Relaxed structures: amorphous Mg55Al35Ta10 oxide

A learned potential made each cell by melting and quenching, and set its density. DFT then relaxed only the atoms.

A cell of the glass (Al12Mg19O47Ta4), relaxed in r2SCAN:
82
Lattice="9.8768 0 0 0 9.8768 0 0 0 9.8768" pbc="T T T"
Mg 4.223 4.886 0.048
O 8.887 6.196 0.143
Al 8.466 4.474 0.21
O 0.214 3.84 0.295
Mg 7.082 6.914 0.291
Mg 1.094 5.941 0.497
O 8.132 1.462 0.604
O 6.558 8.819 0.697
O 3.135 3.258 0.86
O 3.058 6.014 1.131
Mg 0.452 9.735 1.142
O 3.808 9.008 1.152
O 7.301 4.02 1.464
O 5.451 1.596 1.656
O 1.198 7.899 1.713
Al 7.112 2.275 1.816
Mg 1.266 3.393 1.834
Al 2.951 7.599 1.889
Al 4.612 0.184 2.294
O 7.306 6.847 2.359
Al 7.001 8.56 2.408
O 0.716 1.468 2.52
Mg 9.378 7.242 2.541
Mg 4.231 2.921 2.56
O 8.614 9.156 2.615
O 0.392 5.185 2.723
Mg 6.874 5.127 3.044
O 3.441 0.959 3.34
O 5.612 9.045 3.342
O 7.456 2.115 3.52
O 2.56 3.466 3.454
O 3.48 7.395 3.613
O 5.21 4.273 3.658
Mg 8.883 0.823 3.764
Mg 3.46 5.325 4.036
Ta 1.846 1.736 4.062
Ta 0.069 5.033 4.582
O 9.498 7.027 4.568
O 0.407 3.058 4.7
O 0.634 0.246 4.839
O 8.019 4.82 4.77
Al 4.604 8.394 4.78
Mg 6.554 3.297 4.922
Mg 1.383 7.969 5.058
O 1.864 5.712 5.301
O 5.745 7.253 5.563
Mg 7.801 7.597 5.593
O 5.176 0.08 5.758
O 8.05 9.578 5.82
O 2.545 1.718 5.913
O 3.073 8.708 5.85
Al 9.714 0.012 6.462
Al 3.614 0.432 6.46
O 6.611 2.226 6.538
Al 6.665 0.502 6.602
Mg 0.817 2.796 6.602
O 0.125 4.723 6.7
O 6.119 4.669 6.768
O 0.64 8.417 6.939
Mg 8.099 4.973 7.02
Al 1.855 5.272 7.178
O 3.645 5.733 7.161
O 9.655 1.45 7.404
Ta 5.397 6.437 7.379
O 7.67 6.866 7.428
Mg 2.564 7.876 7.674
Al 6.241 3.286 7.891
O 2.116 3.572 7.918
O 4.501 7.97 8.111
O 3.669 0.706 8.221
O 6.598 0.182 8.32
Mg 9.475 7.427 8.377
O 1.439 6.435 8.469
O 7.84 3.717 8.602
O 4.78 3.16 8.834
Ta 2.928 2.319 9.067
Mg 9.549 2.154 9.209
O 5.758 5.886 9.239
Mg 4.941 9.369 9.322
O 9.199 9.03 9.485
Al 7.702 9.848 9.644
O 1.48 1.332 9.75

A cell of the glass (Al13Mg19O46Ta3), relaxed in r2SCAN:
81
Lattice="9.8035 0 0 0 9.8035 0 0 0 9.8035" pbc="T T T"
Mg 6.06 6.069 0.115
O 8.906 9.343 0.072
O 5.069 4.301 0.212
Mg 9.076 1.589 0.291
O 2.516 5.119 0.682
O 5.538 7.873 0.765
O 7.233 2.168 0.98
Mg 6.974 9.319 1.123
Mg 2.027 6.909 1.346
O 4.29 2.077 1.419
O 7.422 5.786 1.389
Mg 2.18 1.698 1.497
Mg 0.639 4.576 1.488
Mg 7.178 3.926 1.921
Mg 0.137 8.946 1.866
Mg 3.859 4.272 1.961
O 0.21 6.588 2.029
O 0.172 1.169 2.074
O 2.183 8.894 2.182
O 1.997 3.452 2.47
Mg 4.487 8.247 2.523
Al 8.349 6.636 2.591
O 8.151 8.477 2.681
O 3.541 6.372 2.839
O 8.915 3.82 2.874
O 5.811 9.744 2.915
O 5.595 3.975 3.23
Al 9.211 2.148 3.295
Mg 5.019 1.781 3.458
O 2.948 1.386 3.765
Al 2.353 9.525 3.849
Al 7.3 9.528 3.869
Al 2.145 2.942 4.104
O 7.938 1.343 4.192
O 7.737 5.999 4.166
Al 6.239 5.037 4.503
O 3.631 8.466 4.481
O 0.51 2.546 4.659
Ta 3.014 6.224 4.659
O 1.196 6.488 4.671
O 3.009 4.275 4.918
Mg 9.034 4.582 4.923
O 0.879 9.556 4.852
O 5.08 6.174 5.319
O 6.969 8.918 5.427
O 5.195 1.573 5.57
O 7.049 4.024 5.747
Mg 5.064 9.368 5.687
Al 0.628 1.183 5.889
Mg 0.698 7.907 5.958
Mg 7.161 1.937 6.127
Mg 3.858 2.895 6.642
O 2.868 6.993 6.599
O 2.022 1.941 6.657
Mg 7.212 7.522 6.703
O 9.657 4.582 6.828
O 9.229 1.77 7.045
Al 4.56 6.446 7.078
O 9.029 7.554 7.342
Al 6.482 4.325 7.419
O 4.735 4.653 7.369
O 5.398 8.066 7.384
O 1.281 9.128 7.512
Ta 0.689 3.243 7.932
O 2.334 4.118 7.984
O 6.682 2.771 8.128
O 7.048 5.853 8.087
Mg 2.487 0.85 8.271
Al 2.484 7.739 8.257
O 4.089 2.017 8.439
Mg 9.081 5.759 8.363
Al 9.791 8.545 8.599
O 3.907 6.577 8.791
O 3.34 9.089 9.006
Al 3.538 4.823 9.076
Al 5.002 8.656 9.063
O 1.087 7.282 9.274
O 5.974 0.295 9.375
O 1.188 1.831 9.393
O 9.596 4.062 9.439
Ta 5.505 2.153 9.668

A cell of the glass (Al12Mg19O47Ta4), relaxed in r2SCAN:
82
Lattice="9.8768 0 0 0 9.8768 0 0 0 9.8768" pbc="T T T"
Mg 2.575 3.379 0.091
O 8.332 2.157 0.234
O 6.424 4.151 0.154
O 8.638 7.807 0.173
O 6.087 6.801 0.282
Mg 2.734 0.022 0.401
Mg 2.074 6.511 0.419
O 0.8 9.832 0.356
Mg 0.306 1.79 0.693
O 3.408 8.1 0.744
O 3.847 5.422 0.827
O 3.455 1.745 1.045
Al 7.46 3.292 1.22
Al 9.798 8.636 1.295
Mg 7.747 6.21 1.405
O 1.36 3.121 1.747
O 8.666 4.479 1.719
O 0.827 7.218 1.741
Ta 4.737 7.232 1.672
Mg 5.254 0.913 1.804
O 5.732 8.684 2.301
O 6.446 2.475 2.42
Al 2.876 2.176 2.711
Al 0.091 3.858 2.717
O 9.118 9.507 2.71
O 6.098 5.281 2.896
O 3.733 6.773 3.244
O 3.631 3.712 3.328
O 8.022 7.013 3.302
O 1.639 1.122 3.411
O 4.226 1.205 3.436
Al 5.405 3.679 3.363
Mg 0.115 6.883 3.535
Mg 7.33 8.879 3.481
O 0.772 5.054 3.812
O 9.236 2.748 3.887
Mg 2.669 5.243 4.002
Al 7.032 5.912 4.307
Mg 7.427 1.962 4.36
Ta 0.384 0.247 4.465
O 0.742 8.293 4.703
O 6.308 0.144 4.806
O 6.121 3.392 4.93
Al 4.146 7.311 4.867
Al 4.578 0.494 4.959
O 5.823 6.895 5.186
O 8.613 0.586 5.264
Mg 9.807 3.983 5.325
O 3.684 8.9 5.345
O 8.228 5.248 5.467
O 2.912 6.334 5.68
O 1.239 0.537 6.241
Mg 1.974 8.313 6.26
O 4.208 1.614 6.367
Mg 7.48 9.454 6.481
O 1.428 3.907 6.625
Mg 5.349 3.291 6.681
Mg 2.291 2.031 7.064
Mg 5.87 7.033 7.133
Al 7.934 4.876 7.15
O 8.72 3.255 7.399
Mg 2.694 5.365 7.364
O 5.658 9.057 7.426
O 6.248 5.02 7.49
O 7.728 7.638 7.493
O 6.305 2.025 7.842
O 0.848 7.983 7.899
O 8.419 0.283 8.137
O 4.232 6.483 8.125
Mg 0.563 0.092 8.175
Ta 4.906 0.674 8.154
Al 0.475 4.011 8.189
O 9.183 5.492 8.232
O 3.979 3.706 8.346
O 3.048 0.442 8.398
Al 7.979 1.95 8.393
Al 9.213 7.249 8.36
O 1.071 2.397 8.814
O 1.682 5.016 9.098
Ta 5.028 5.103 9.204
Mg 7.077 8.756 9.221
O 5.682 0.272 9.84

A cell of the glass (Al13Mg20O47Ta3), relaxed in r2SCAN:
83
Lattice="9.8803 0 0 0 9.8803 0 0 0 9.8803" pbc="T T T"
O 2.514 0.136 0.114
O 5.745 4.456 0.075
Mg 8.046 7.641 0.133
O 3.569 6.293 0.187
Mg 7.213 0.811 0.314
Al 1.246 1.397 0.456
O 6.163 7.376 0.521
Ta 7.549 4.077 0.87
O 1.924 2.876 1.144
O 9.738 0.691 1.314
O 1.419 5.602 1.388
O 9.3 3.743 1.668
O 6.994 2.462 1.781
O 8.92 7.461 1.833
Al 2.889 6.717 1.901
Al 5.756 8.235 1.965
O 4.021 8.336 1.991
Al 1.077 4.048 2.124
O 6.613 9.75 2.122
O 7.159 5.239 2.354
Mg 8.826 1.976 2.489
Mg 0.136 8.92 2.61
Mg 5.53 1.466 2.687
O 1.845 7.912 2.838
O 3.618 1.161 2.893
O 3.671 5.716 3.061
Al 8.109 6.589 3.098
Al 2.943 9.351 3.194
O 6.481 7.43 3.434
O 1.347 3.506 3.741
Mg 5.524 5.618 3.673
O 1.317 0.551 3.792
Al 2.336 2 3.824
Mg 7.007 9.208 4.164
O 8.6 2.324 4.354
O 8.92 8.869 4.365
O 5.937 3.801 4.464
O 9.024 6.056 4.516
Mg 2.966 6.861 4.534
O 6.079 1.036 4.588
O 3.515 8.886 4.844
Mg 9.633 4.05 4.994
Mg 9.69 0.718 5.292
O 3.219 2.147 5.378
Ta 6.972 2.58 5.481
O 4.621 6.14 5.508
Al 9.59 7.618 5.562
Mg 4.582 0.482 5.806
Mg 4.494 4.133 5.817
O 1.398 6.953 5.761
O 0.59 2.555 6.268
Mg 2.291 8.806 6.399
O 8.123 3.927 6.498
O 7.951 0.96 6.619
O 5.886 8.832 6.551
O 0.441 9.25 6.603
O 5.588 2.717 6.833
O 2.836 4.247 6.795
Al 4.984 7.285 6.799
O 8.298 7.521 6.837
Ta 2.284 2.462 7.08
Al 7.518 9.151 7.227
Mg 2.089 5.994 7.299
O 3.224 0.613 7.368
Mg 7.76 5.696 7.48
O 3.399 7.609 7.605
Mg 9.014 2.468 7.756
O 5.866 6.232 7.928
Mg 0.15 9.42 8.524
O 0.771 1.609 8.622
Mg 5.695 2.836 8.749
O 1.183 4.982 8.682
O 3.405 2.718 8.799
O 8.041 9.31 8.932
Al 3.754 0.974 9.068
O 7.721 2.772 9.22
O 0.795 7.697 9.332
Mg 2.746 8.098 9.415
O 5.4 1.027 9.493
O 8.48 5.656 9.538
Al 5.288 6.125 9.588
Mg 2.667 4.296 9.783
Al 0.381 6.042 9.812

A cell of the glass (Al12Mg19O47Ta4), relaxed in r2SCAN:
82
Lattice="9.8768 0 0 0 9.8768 0 0 0 9.8768" pbc="T T T"
Al 5.897 5.002 0.001
Mg 6.928 7.537 0.021
Ta 7.366 0.724 0.192
O 1.196 5.55 0.427
O 5.594 1.092 0.67
O 5.184 3.683 0.95
Mg 2.317 7.174 0.907
O 7.909 9.02 1.136
Al 1.331 0.902 1.177
O 4.271 8.195 1.153
O 3.105 1.315 1.33
O 6.377 6.147 1.489
O 8.756 4.609 1.575
O 7.861 1.949 1.671
O 0.841 2.543 1.693
Mg 2.214 4.131 1.753
Mg 4.471 0.03 2.113
Al 9.164 2.994 2.209
Al 4.782 6.831 2.218
O 1.094 9.26 2.197
O 3.246 5.91 2.307
Mg 6.169 2.821 2.369
Al 7.697 5.615 2.58
Mg 9.047 8.633 2.722
O 5.387 1.429 3.407
O 8.633 6.806 3.396
O 6.894 4.371 3.586
O 2.601 3.499 3.803
O 5.333 7.119 3.836
O 3.45 9.49 3.762
Mg 3.395 1.682 3.85
O 9.199 3.027 3.982
Al 1.69 9.278 3.975
Mg 2.969 5.538 4.364
O 1.588 1.191 4.542
O 9.792 9.028 4.553
Al 7.805 3.559 4.92
Mg 0.105 6.777 4.879
O 0.935 4.95 4.983
O 2.102 7.509 4.968
Mg 4.492 8.415 5.04
Ta 1.099 3.071 5.128
Mg 6.277 5.91 5.122
Al 5.726 1.248 5.151
O 4.157 1.724 5.728
O 4.514 5.201 5.71
O 6.063 9.521 5.686
O 6.845 2.403 5.764
Al 9.73 0.116 6.06
O 7.796 4.777 6.134
O 9.704 1.895 6.321
Mg 4.049 3.513 6.501
Mg 2.746 1.005 6.844
O 2.115 3.022 6.768
O 6.643 7.091 6.782
O 0.179 6.959 6.882
O 1.383 9.474 6.86
O 3.906 8.097 6.987
Ta 1.985 7.53 7.095
Al 6.905 8.822 7.052
O 8.589 9.296 7.219
Mg 4.722 6.303 7.338
Mg 8.269 6.115 7.469
Mg 7.032 3.352 7.6
O 2.615 5.751 7.685
O 5.07 3.312 8.226
Mg 9.75 2.153 8.315
O 3.722 0.824 8.559
O 0.063 4.126 8.56
O 7.811 1.862 8.673
Al 1.722 4.689 8.773
Mg 9.833 8.671 8.795
O 6.39 9.149 8.783
O 7.431 4.755 9.042
O 1.963 8.047 8.996
Mg 4.278 8.725 8.979
O 5.163 6.419 9.182
O 8.771 6.929 9.33
O 0.267 0.646 9.631
Ta 4.16 2.296 9.642
O 2.682 3.478 9.64
Al 9.21 5.234 9.815

A cell of the glass (Al13Mg20O47Ta3), relaxed in r2SCAN:
83
Lattice="9.8803 0 0 0 9.8803 0 0 0 9.8803" pbc="T T T"
Mg 7.278 6.701 0.087
O 9.107 2.627 0.163
O 3.613 4.402 0.241
O 2.019 1.835 0.286
Mg 8.793 9.369 0.268
O 5.113 6.704 0.448
O 3.683 9.375 0.362
Mg 1.859 5.15 0.592
O 2.224 7.049 0.798
O 0.801 9.329 0.82
O 7.296 4.933 1.113
O 7.403 0.58 1.225
O 8.598 7.541 1.339
O 5.193 1.68 1.472
Ta 3.885 7.877 1.527
Mg 3.743 2.953 1.619
Al 1.562 0.621 1.957
Mg 8.501 2.142 1.959
Mg 0.784 7.77 2.057
Mg 5.666 5.352 2.176
O 1.293 4.849 2.362
Mg 8.809 5.405 2.456
O 5.307 8.758 2.505
Ta 6.06 0.662 2.812
O 2.56 1.892 2.812
O 0.102 1.193 2.869
O 2.398 8.954 2.897
O 3.966 6.669 3.043
Al 8.027 7.756 3.032
Mg 0.942 3.099 3.211
O 4.492 4.068 3.171
O 8.949 3.73 3.332
O 6.892 6.459 3.307
Mg 2.804 5.147 3.599
O 9.588 7.138 3.616
O 7.17 1.974 3.707
O 7.501 9.267 3.714
O 4.646 0.928 4.141
Mg 5.505 7.388 4.31
Mg 8.969 0.503 4.466
Al 3.151 1.951 4.549
Al 8.015 3.209 4.681
Al 2.769 8.921 4.672
O 2.207 3.491 4.8
Mg 5.126 4.095 4.994
O 2.24 7.313 5.347
O 2.195 0.597 5.394
Mg 0.298 7.039 5.47
O 4.357 8.578 5.584
O 9.067 2.209 5.68
O 6.973 4.185 5.667
O 4.985 5.984 5.773
O 9.724 9.142 5.913
Mg 5.135 0.505 6.058
O 4.586 2.543 6.099
Mg 0.827 3.466 6.162
O 0.117 5.24 6.285
O 7.413 7.13 6.349
Al 3.68 7.056 6.387
O 7.014 0.157 6.606
Al 6.667 5.526 6.804
Al 0.94 0.416 6.962
Ta 8.143 8.636 7.278
Mg 8.173 1.665 7.366
O 1.035 2.156 7.582
Al 5.158 2.89 7.749
Al 9.623 5.63 7.928
O 5.365 4.684 7.997
O 2.166 9.568 7.987
O 3.337 6.712 8.065
O 9.826 7.378 8.079
O 9.255 0.221 8.174
O 7.873 5.382 8.256
O 6.754 2.43 8.427
O 4.424 1.455 8.502
O 7.289 8.459 8.95
O 0.726 4.567 8.995
Mg 1.639 8.028 9.017
Al 2.988 0.704 9.148
Al 4.298 5.62 9.084
Al 0.751 2.738 9.228
Mg 7.658 3.832 9.482
Mg 6.015 0.971 9.693
